Relaxed structures from a DFT study of the reaction CH3CH2OH* → CH3CH2O* + H* on Mo(110) precovered with 10.7 F per nm²

They can include metastable forms and reference structures, such as a clean host or a free molecule. Learned potentials proposed many of the starting structures, and made any amorphous part.

A slab (F12Mo64), relaxed in rev-vdW-DF2 with the first 32 atoms held:
76
Lattice="10.9074 0 0 -3.6358 10.2836 0 0 0 25" pbc="T T F"
Mo 0 0 6
Mo 2.727 0 6
Mo 5.454 0 6
Mo 8.181 0 6
Mo -0.909 2.571 6
Mo 1.818 2.571 6
Mo 4.545 2.571 6
Mo 7.272 2.571 6
Mo -1.818 5.142 6
Mo 0.909 5.142 6
Mo 3.636 5.142 6
Mo 6.363 5.142 6
Mo -2.727 7.713 6
Mo 0 7.713 6
Mo 2.727 7.713 6
Mo 5.454 7.713 6
Mo 0.909 1.285 8.226
Mo 3.636 1.285 8.226
Mo 6.363 1.285 8.226
Mo 9.089 1.285 8.226
Mo 0 3.856 8.226
Mo 2.727 3.856 8.226
Mo 5.454 3.856 8.226
Mo 8.181 3.856 8.226
Mo -0.909 6.427 8.226
Mo 1.818 6.427 8.226
Mo 4.545 6.427 8.226
Mo 7.272 6.427 8.226
Mo -1.818 8.998 8.226
Mo 0.909 8.998 8.226
Mo 3.636 8.998 8.226
Mo 6.363 8.998 8.226
Mo -0.889 2.571 10.417
Mo 4.543 2.579 10.437
Mo 7.275 2.587 10.444
Mo -2.701 7.703 10.437
Mo 2.736 7.708 10.398
Mo 0.001 -0.001 10.471
Mo 1.818 2.567 10.457
Mo 0.916 5.123 10.479
Mo 3.658 5.117 10.502
Mo 6.377 5.133 10.506
Mo 9.083 5.156 10.476
Mo 0.024 7.707 10.495
Mo 5.47 7.71 10.474
Mo -0.898 10.279 10.479
Mo 1.841 10.27 10.488
Mo 4.56 10.277 10.493
Mo 4.456 6.456 12.549
Mo 3.632 1.218 12.583
Mo 0.943 1.294 12.642
Mo 6.275 1.303 12.588
Mo 9.077 1.34 12.617
Mo 8.286 3.692 12.629
Mo -0.029 3.901 12.624
Mo 1.882 6.383 12.622
Mo -1.813 9.022 12.621
Mo 2.838 3.757 12.678
Mo -0.952 6.345 12.718
Mo 7.316 6.51 12.691
Mo 1.138 8.84 12.666
Mo 3.685 8.895 12.685
Mo 6.545 8.851 12.683
Mo 5.486 3.706 12.783
F 7.59 0.496 14.022
F 5.779 5.766 14.023
F 4.867 0.336 14.083
F 2.179 0.412 14.1
F 10.33 0.516 14.078
F 1.169 3.003 14.115
F 0.48 5.601 14.128
F -0.494 8.179 14.054
F 5.112 8.517 14.23
F 7.045 3.588 14.291
F 8.566 6.166 14.321
F 4.087 3.678 14.372
